Relaxed structures from a DFT study of Cl on C's site in C (Fd-3m)

They can include metastable forms, forms that only their symmetry keeps from distorting, and reference structures, such as a clean host or a free molecule. Many lattices were held, and may come from another functional. Learned potentials proposed many of the starting structures, and made any amorphous part.

A supercell with the defect (215 C and 1 Cl atoms, charge -2, net moment 1 μB), relaxed in HSE06:
216
Lattice="0 0 10.6793 0 -10.6793 0 10.6793 0 0" pbc="T T T"
C 4.141 -6.923 0.178
C 2.077 -4.755 0.304
C 0.438 -10.242 0.443
C 4.006 -10.242 0.437
C 7.575 -10.245 0.443
C 2.223 -8.469 0.431
C 5.819 -8.499 0.424
C 9.341 -8.46 0.444
C 0.449 -6.678 0.45
C 7.562 -6.676 0.44
C 9.343 -4.897 0.447
C 7.566 -3.114 0.45
C 2.225 -1.333 0.448
C 5.791 -1.332 0.448
C 9.342 -1.335 0.448
C 5.769 -4.907 0.459
C 0.432 -3.1 0.455
C 4.007 -3.109 0.469
C 6.691 -9.363 1.325
C 10.213 -9.365 1.335
C 3.111 -9.348 1.323
C 4.923 -7.63 1.266
C 8.452 -7.564 1.332
Cl 3.565 -5.754 1.312
C 6.669 -5.781 1.332
C 10.237 -5.787 1.336
C 1.326 -3.995 1.335
C 8.454 -4.004 1.338
C 3.116 -2.216 1.346
C 6.698 -2.199 1.345
C 10.226 -2.216 1.337
C 1.332 -0.445 1.335
C 4.897 -0.443 1.335
C 8.458 -0.446 1.336
C 1.314 -7.583 1.357
C 4.939 -3.924 1.401
C 2.222 -10.235 2.222
C 5.787 -10.231 2.221
C 9.335 -10.24 2.222
C 0.419 -8.481 2.212
C 7.56 -8.451 2.219
C 3.996 -8.449 2.199
C 5.759 -6.65 2.202
C 9.339 -6.674 2.224
C 0.45 -4.901 2.227
C 7.563 -4.889 2.228
C 2.229 -3.099 2.241
C 5.828 -3.057 2.245
C 9.345 -3.113 2.229
C 0.441 -1.33 2.228
C 4.008 -1.323 2.233
C 7.576 -1.322 2.227
C 2.018 -6.853 2.401
C 4.148 -4.623 2.477
C 1.331 -9.349 3.113
C 4.887 -9.334 3.103
C 8.45 -9.34 3.112
C 3.08 -7.571 3.121
C 6.66 -7.552 3.104
C 10.225 -7.565 3.115
C 1.315 -5.808 3.132
C 8.452 -5.782 3.114
C 6.692 -3.984 3.131
C 10.237 -4.007 3.116
C 1.332 -2.216 3.12
C 4.905 -2.19 3.139
C 8.46 -2.218 3.119
C 3.114 -0.437 3.117
C 6.678 -0.435 3.117
C 10.232 -0.442 3.116
C 4.926 -5.714 3.182
C 3.121 -3.919 3.2
C 0.443 -10.233 4.004
C 4.003 -10.227 4.005
C 7.564 -10.226 4.003
C 2.232 -8.47 4.02
C 9.339 -8.451 4.002
C 5.776 -8.443 3.994
C 0.42 -6.662 4.03
C 7.561 -6.668 4.002
C 3.997 -6.648 3.999
C 2.224 -4.881 4.018
C 9.342 -4.893 4.01
C 0.445 -3.114 4.008
C 7.575 -3.104 4.014
C 2.224 -1.323 4.014
C 5.791 -1.315 4.016
C 9.347 -1.331 4.007
C 5.821 -4.872 4.052
C 4.002 -3.05 4.068
C 3.112 -9.356 4.906
C 6.671 -9.337 4.888
C 10.233 -9.341 4.891
C 1.331 -7.563 4.899
C 4.888 -7.552 4.884
C 8.45 -7.562 4.89
C 3.112 -5.773 4.898
C 6.693 -5.774 4.914
C 10.214 -5.784 4.914
C 1.332 -4.003 4.903
C 4.903 -3.979 4.925
C 8.46 -4 4.901
C 3.117 -2.189 4.93
C 6.679 -2.215 4.902
C 10.235 -2.223 4.898
C 1.332 -0.441 4.897
C 4.897 -0.433 4.899
C 8.455 -0.44 4.895
C 2.226 -10.239 5.79
C 5.785 -10.229 5.78
C 9.345 -10.232 5.783
C 0.443 -8.454 5.783
C 4.003 -8.454 5.778
C 7.564 -8.452 5.777
C 2.222 -6.672 5.785
C 5.787 -6.671 5.782
C 9.335 -6.671 5.79
C 0.439 -4.893 5.791
C 4.006 -4.886 5.793
C 7.576 -4.892 5.796
C 2.224 -3.107 5.795
C 5.791 -3.103 5.801
C 9.348 -3.113 5.789
C 0.445 -1.334 5.786
C 4.004 -1.318 5.801
C 7.568 -1.331 5.788
C 1.332 -9.347 6.671
C 4.896 -9.348 6.663
C 8.455 -9.344 6.67
C 3.114 -7.566 6.667
C 6.678 -7.566 6.665
C 10.231 -7.566 6.672
C 1.333 -5.785 6.674
C 4.897 -5.784 6.673
C 8.459 -5.785 6.677
C 3.115 -4.002 6.68
C 6.68 -4.001 6.681
C 10.234 -4.004 6.679
C 1.333 -2.224 6.68
C 4.898 -2.219 6.684
C 8.456 -2.224 6.678
C 3.115 -0.446 6.676
C 6.676 -0.444 6.674
C 10.234 -0.445 6.675
C 4.004 -10.25 7.548
C 5.79 -8.465 7.546
C 0.445 -10.236 7.564
C 7.568 -10.237 7.561
C 2.224 -8.463 7.553
C 9.346 -8.457 7.561
C 0.441 -6.678 7.559
C 4.008 -6.683 7.553
C 7.575 -6.676 7.553
C 2.225 -4.898 7.563
C 5.791 -4.897 7.562
C 9.342 -4.897 7.564
C 0.445 -3.116 7.568
C 4.006 -3.114 7.568
C 7.567 -3.116 7.571
C 2.226 -1.333 7.563
C 5.787 -1.337 7.568
C 9.346 -1.336 7.566
C 3.116 -9.379 8.419
C 6.678 -9.351 8.446
C 1.332 -7.57 8.445
C 4.904 -7.588 8.421
C 8.46 -7.569 8.448
C 3.116 -5.795 8.446
C 6.696 -5.794 8.431
C 10.226 -5.787 8.446
C 3.115 -2.217 8.447
C 4.898 -0.454 8.449
C 10.234 -9.348 8.452
C 1.336 -4.006 8.452
C 4.895 -4.013 8.458
C 8.455 -4.007 8.458
C 6.675 -2.229 8.459
C 10.235 -2.228 8.458
C 1.333 -0.45 8.453
C 8.456 -0.448 8.454
C 2.223 -10.245 9.336
C 5.79 -10.25 9.333
C 9.347 -10.239 9.343
C 0.444 -8.458 9.343
C 4.001 -8.516 9.281
C 7.574 -8.463 9.334
C 2.228 -6.691 9.328
C 5.826 -6.693 9.289
C 9.345 -6.678 9.342
C 0.432 -4.905 9.329
C 4.006 -4.918 9.339
C 7.566 -4.899 9.344
C 2.234 -3.099 9.328
C 9.345 -3.118 9.348
C 0.445 -1.338 9.345
C 4.006 -1.338 9.344
C 7.567 -1.341 9.346
C 5.783 -3.121 9.352
C 3.119 -7.648 10.15
C 1.331 -9.354 10.232
C 4.902 -9.373 10.21
C 8.459 -9.35 10.23
C 6.691 -7.579 10.215
C 10.236 -7.566 10.236
C 1.326 -5.785 10.224
C 4.936 -5.849 10.157
C 8.454 -5.788 10.234
C 3.108 -3.993 10.223
C 6.67 -4.011 10.241
C 10.232 -4.007 10.236
C 1.336 -2.223 10.236
C 4.895 -2.227 10.243
C 8.455 -2.229 10.237
C 3.115 -0.451 10.232
C 6.679 -0.451 10.231
C 10.233 -0.45 10.234
